Relaxed crystal structures

Mg3Ti2O5 (R-3m), relaxed in r2SCAN:
{"group": "R-3m", "cell": {"a": 2.907, "c": 38.24}, "sites": [["Mg", "3a", 0, 0, 0], ["Mg", "6c", 0, 0, 0.1347], ["Ti", "6c", 0, 0, 0.4007], ["O", "6c", 0, 0, 0.3021], ["O", "6c", 0, 0, 0.2299], ["O", "3b", 0, 0, 0.5]]}

Mg3Ti2O5 (P-3m1), relaxed in r2SCAN:
{"group": "P-3m1", "cell": {"a": 2.906, "c": 12.776}, "sites": [["O", "1a", 0, 0, 0], ["Ti", "2d", "1/3", "2/3", 0.1068], ["O", "2c", 0, 0, 0.2151], ["Mg", "2d", "1/3", "2/3", 0.6915], ["O", "2d", "1/3", "2/3", 0.4043], ["Mg", "1b", 0, 0, 0.5]]}

Mg3Ti2O5 (I4/mmm), relaxed in r2SCAN:
{"group": "I4/mmm", "cell": {"a": 2.958, "c": 21.54}, "sites": [["Mg", "2a", 0, 0, 0], ["Ti", "4e", 0, 0, 0.2072], ["Mg", "4e", 0, 0, 0.4026], ["O", "2b", 0, 0, 0.5], ["O", "4e", 0, 0, 0.0986], ["O", "4e", 0, 0, 0.3086]]}
